Relaxed surfaces of KSr2Si4O10F (P-1)

Miller indices refer to the conventional cell with roughly a = 8.2 Å, b = 19.7 Å, c = 7.3 Å, alpha = 89.9°, beta = 116.4°, gamma = 94.3°. A slab's termination, or an adsorbate's site, needn't be the most stable one. Unless it was free, the lattice is the bulk crystal's, which may come from another functional.

A (100) slab (8 F, 8 K, 80 O, 32 Si and 16 Sr atoms), relaxed in r2SCAN with the first 94 atoms held:
144
Lattice="7.1454 0 0 -0.0619 19.6588 0 0 0 33.6713" pbc="T T F"
O 0.043 16.542 12.217
O 3.505 16.555 12.202
O 4.005 19.178 12.431
O 3.604 10.507 12.466
O 6.685 19.16 12.476
O 4.061 3.142 12.805
O 6.765 3.128 12.84
Si 3.623 8.923 12.893
K 7.105 10.666 13.022
Si 3.574 12.046 13.012
F 1.822 5.548 13.385
F 5.461 5.762 13.414
Si 5.329 19.274 13.396
K 1.848 0.964 13.53
Si 5.399 2.765 13.677
O 2.256 8.627 13.747
O 4.938 8.702 13.834
O 5.389 1.151 13.947
O 2.189 12.157 13.89
O 4.884 12.163 13.995
O 1.737 14.764 14.251
O 5.397 14.774 14.297
O 5.31 18.222 14.572
Si 1.568 13.319 14.875
Si 5.568 13.33 14.923
O 5.388 3.485 15.09
Sr 0.072 5.193 15.11
Sr 3.623 5.28 15.079
O 0.053 8.917 15.098
O -0.005 12.864 15.07
Sr 3.57 16.501 15.09
Sr -0.024 16.588 15.059
O 1.805 18.297 15.078
Si 1.625 8.452 15.245
Si 5.625 8.462 15.293
O 1.883 3.559 15.596
O 1.796 7.007 15.872
O 5.456 7.017 15.917
O 1.866 0.972 16.221
O 2.309 9.619 16.173
O 5.004 9.624 16.278
O 2.255 13.079 16.335
O 4.937 13.154 16.421
Si 1.794 19.016 16.491
K 5.407 1.159 16.639
Si 1.864 2.508 16.773
F 1.732 16.019 16.754
F 5.371 16.234 16.783
K 0.088 11.116 17.147
Si 3.619 9.736 17.156
Si 3.57 12.858 17.276
O 0.428 18.654 17.329
O 3.132 18.639 17.364
O 0.508 2.622 17.693
O 3.188 2.604 17.737
O 3.589 11.274 17.702
O 0.004 5.239 17.951
O 3.688 5.226 17.966
O 3.587 8.688 18.339
Sr 1.855 6.876 18.43
Sr 5.406 6.992 18.477
Si 3.864 3.794 18.633
Si 6.99 3.803 18.612
O 3.536 13.734 18.593
O 5.363 18.985 18.673
O 5.43 3.327 18.794
Si 6.929 18.518 18.833
O 0.112 8.578 18.874
Si 3.803 18.509 18.855
Sr 5.388 15.32 18.989
Sr 1.792 15.436 19.037
O 0.061 13.624 19.128
O -0.04 17.086 19.5
O 3.644 17.073 19.516
O 0.521 0.049 19.73
O 3.201 0.031 19.774
O 0.059 11.037 19.765
O 0.516 3.673 20.103
O 3.22 3.658 20.138
Si 0.078 9.454 20.191
K 3.56 11.196 20.32
Si 0.029 12.576 20.311
Si 1.845 0.145 20.694
F 5.422 6.078 20.684
F 1.916 6.293 20.713
K 5.448 1.494 20.828
Si 1.853 3.295 20.976
O 5.857 9.157 21.046
O 1.393 9.233 21.132
O 1.843 1.681 21.245
O 5.789 12.688 21.188
O 1.339 12.693 21.293
O 5.337 15.295 21.55
O 1.851 15.305 21.595
K 5.43 0.498 6.495
O 5.352 17.893 7.689
O 5.371 2.586 7.932
Si 5.344 18.388 9.157
O 5.43 0.333 9.331
Si 5.383 1.958 9.354
O 6.624 17.844 10.086
O 4.029 17.862 10.054
O 4.058 2.272 10.301
O 6.672 2.355 10.313
O 3.486 4.826 10.839
O 0.116 4.89 10.898
Sr 5.309 6.149 11.181
Si 0.25 3.34 11.329
Si 3.37 3.287 11.31
Sr 1.863 6.386 11.304
O 1.763 18.387 11.361
O 1.807 2.885 11.517
Si 0.188 17.999 11.516
Si 3.34 18.018 11.492
O 3.69 7.988 11.613
Sr 5.298 15.117 11.827
O 3.619 13.208 11.917
Sr 1.829 14.929 11.871
O 1.77 18.684 21.785
F 5.502 18.565 22.132
Si 5.164 13.84 22.191
Sr 3.591 17.131 22.234
O 1.829 4.14 22.32
Sr 0.167 6.13 22.34
Si 2.012 13.857 22.255
Sr 3.58 5.959 22.353
O 3.659 9.453 22.398
O 3.59 13.386 22.361
Sr 0.176 16.989 22.518
Si 5.234 8.99 22.587
Si 2.079 9.051 22.641
O 5.377 7.474 23.041
O 1.93 7.541 23.109
O 5.924 10.127 23.501
O 1.457 10.191 23.604
O 5.841 13.652 23.632
O 1.377 13.672 23.719
F 2.034 16.91 23.903
Si 0.074 10.288 24.558
Si 0.012 13.449 24.644
K 3.712 11.863 24.83
O 0.003 11.855 24.998
O 0.05 9.231 25.7
O 7.055 14.441 25.838

A (110) slab (8 F, 8 K, 80 O, 32 Si and 16 Sr atoms), relaxed in r2SCAN with the first 68 atoms held:
144
Lattice="7.1454 0 0 3.5382 21.4681 0 0 0 29.8627" pbc="T T F"
O 9.4 17.688 12.022
O 4.061 7.142 12.08
O 6.765 7.141 12.118
O 4.937 17.788 12.077
O 1.825 2.568 12.213
O 7.198 13.353 12.274
Si 3.391 2.184 12.523
Si 7.41 2.183 12.546
Si 5.625 12.991 12.612
Si 8.771 12.965 12.57
O 4.067 3.608 12.961
O 6.747 3.606 13.009
Si 5.399 7.084 13.029
O 9.454 14.378 13.046
Si 3.57 17.8 12.982
O 5.004 14.419 13.143
K 1.848 5.34 13.503
Sr 3.623 9.926 13.492
K 7.233 16.117 13.453
O 3.567 1.064 13.637
Sr 7.217 9.855 13.551
O 7.251 1.057 13.655
O 5.456 11.845 13.69
O 8.942 11.82 13.651
Si 5.391 4.026 13.835
O 5.389 5.658 13.832
Sr 5.388 20.697 13.757
Sr 8.938 20.822 13.762
Si 3.619 14.823 13.931
O 3.589 16.455 13.921
O 3.536 19.071 13.923
O 5.388 8.241 14.113
O 7.207 19.15 14.463
O 1.883 8.484 14.564
O 5.372 3.437 15.299
O 3.587 14.239 15.399
O 1.867 3.679 15.75
O 7.257 14.318 15.94
O 7.204 16.934 15.942
Si 7.174 18.566 15.932
O 1.866 6.263 16.031
Si 1.864 7.895 16.028
Sr 9.001 12.567 16.101
Sr 5.406 12.692 16.106
O 1.799 0.076 16.173
O 5.459 0.101 16.212
O 3.688 10.857 16.226
O 7.15 10.864 16.207
Sr 7.183 2.066 16.312
Sr 3.632 1.995 16.371
K 5.407 6.581 16.36
K 3.56 17.272 16.41
O 5.789 18.97 16.719
Si 1.856 4.837 16.833
O 8.485 19.011 16.816
O 3.188 8.313 16.902
O 7.654 8.315 16.854
Si 7.223 15.589 16.881
Si 3.864 9.737 17.34
Si 6.99 9.738 17.317
Si 5.168 20.398 17.251
Si 9.168 20.424 17.293
O 5.43 9.353 17.649
O 3.595 20.036 17.589
O 7.635 4.78 17.745
O 3.194 4.778 17.782
O 5.857 15.601 17.785
O 8.538 15.701 17.841
K 6.103 16.774 7.466
O 3.755 16.034 7.606
O 5.371 5.479 7.697
O 5.437 0.644 9.149
Si 3.577 15.602 9.092
Si 5.375 4.993 9.152
O 3.713 11.303 9.296
O 3.567 13.979 9.335
O 5.41 3.35 9.419
Sr 5.278 9.443 9.427
K 1.754 3.89 9.619
O 8.837 18.744 9.593
O 5.433 18.762 9.606
O 3.415 8.11 9.7
O 7.283 8.149 9.703
Sr 1.817 9.894 9.718
O 9.361 16.125 9.874
Sr 3.466 20.361 9.935
Sr 7.201 20.548 9.9
O 4.876 16.154 9.998
Si 5.411 1.906 10.126
O 4.029 5.459 10.052
O 6.696 5.501 10.062
Si 3.639 12.632 10.196
Si 8.72 17.454 10.524
Si 3.358 6.815 10.631
Si 7.39 6.853 10.628
Si 5.565 17.493 10.583
O 1.8 6.382 10.927
O 7.142 17.142 10.874
O 4.031 1.774 11.055
O 6.752 1.794 11.092
O 2.265 12.485 11.123
O 4.925 12.659 11.189
F 5.329 21.05 11.329
F 8.876 20.618 11.514
F 5.509 9.81 11.684
F 1.827 9.545 11.926
F 5.428 2.376 17.937
F 1.746 2.111 18.179
F 9.063 12.771 18.348
F 5.464 12.339 18.534
O 5.868 20.731 18.673
O 8.528 20.904 18.74
O 3.224 10.147 18.808
O 7.648 10.127 18.77
O 5.455 5.539 18.936
O 3.651 16.247 18.988
Si 3.897 5.106 19.232
Si 7.011 5.068 19.235
Si 5.228 15.896 19.28
Si 9.219 15.935 19.338
Si 1.844 10.015 19.737
Si 7.154 20.757 19.667
O 7.704 6.42 19.801
O 3.226 6.462 19.811
Sr 7.327 13.028 19.928
O 5.917 17.235 19.864
Sr 3.592 12.841 19.962
O 8.577 17.264 19.989
Sr 5.438 2.027 20.145
O 3.84 3.811 20.163
O 7.117 3.772 20.16
K 5.501 8.031 20.243
O 5.36 14.627 20.256
O 9.102 14.645 20.27
Sr 1.977 2.478 20.436
O 1.845 8.571 20.444
O 7.227 19.41 20.528
O 3.542 0.618 20.567
Si 1.88 6.928 20.71
O 8.963 11.277 20.714
Si 7.216 17.787 20.771
O 1.884 6.442 22.166
O 7.038 17.355 22.257
K 4.691 16.615 22.397

A (010) slab (4 F, 4 K, 40 O, 16 Si and 8 Sr atoms), relaxed in r2SCAN with the first 38 atoms held:
72
Lattice="7.1454 0 0 -3.5453 7.3177 0 0 0 35.0175" pbc="T T F"
F 1.923 4.567 12.699
F -1.716 4.523 12.911
Sr 0.085 6.193 13.3
Sr 3.679 6.217 13.389
O 0.011 1.737 13.55
O 3.695 1.751 13.564
Si -0.148 2.292 15.03
Si 3.871 2.312 15.04
O 1.85 6.074 15.092
O -1.655 6.584 15.055
O 0.523 3.77 15.268
O 3.227 3.803 15.285
O 5.437 2.439 15.518
Si 1.861 4.613 15.708
O 0.515 1.289 16.142
Si 1.871 0.364 16.189
O 3.195 1.332 16.163
O 1.85 4.765 17.337
K 5.414 0.132 17.524
K -1.69 4.335 17.493
O -1.672 7.02 17.68
Si 1.852 4.103 18.829
O 0.528 3.134 18.855
O 3.209 3.177 18.876
Si -1.682 7.172 19.31
O 5.432 2.028 19.5
O 0.497 0.663 19.732
O 3.201 0.697 19.749
O -1.671 5.711 19.925
Si -0.147 2.154 19.977
Si 3.872 2.175 19.987
O 1.834 5.2 19.963
O 0.029 2.716 21.454
O 3.712 2.73 21.468
Sr 3.645 5.567 21.628
Sr 0.094 5.592 21.717
F 1.894 7.261 22.107
F -1.744 7.217 22.318
K 3.104 3.786 7.834
O 0.613 3.848 7.872
O 2.177 0.04 8.579
O 4.755 0.116 9.303
Si 0.158 4.01 9.346
O -1.378 4.78 9.513
Si 3.268 0.666 9.655
Si -1.949 6.264 9.673
O 3.592 6.203 9.807
O 3.346 2.178 10.085
O 1.258 5.002 10.185
O 0.025 2.749 10.344
Si 2.021 6.415 10.302
O -1.116 7.08 10.917
Sr 5.342 2.356 11.732
O 2.018 7.102 11.75
Sr 1.754 2.452 11.926
Sr 1.97 2.014 23.091
Sr 5.527 2.11 23.285
O -1.84 4.682 23.267
O 1.294 4.704 24.101
O 3.699 1.718 24.674
Si -1.843 5.37 24.716
O -1.079 6.782 24.833
O 0.378 2.289 24.933
O 3.732 5.582 25.211
Si 2.128 5.521 25.344
Si 0.456 3.801 25.363
O 1.556 7.005 25.504
Si 3.566 0.457 25.671
O -1.032 4.351 25.714
O 1.547 4.426 26.439
O 3.111 0.619 27.145
K 0.62 0.68 27.183
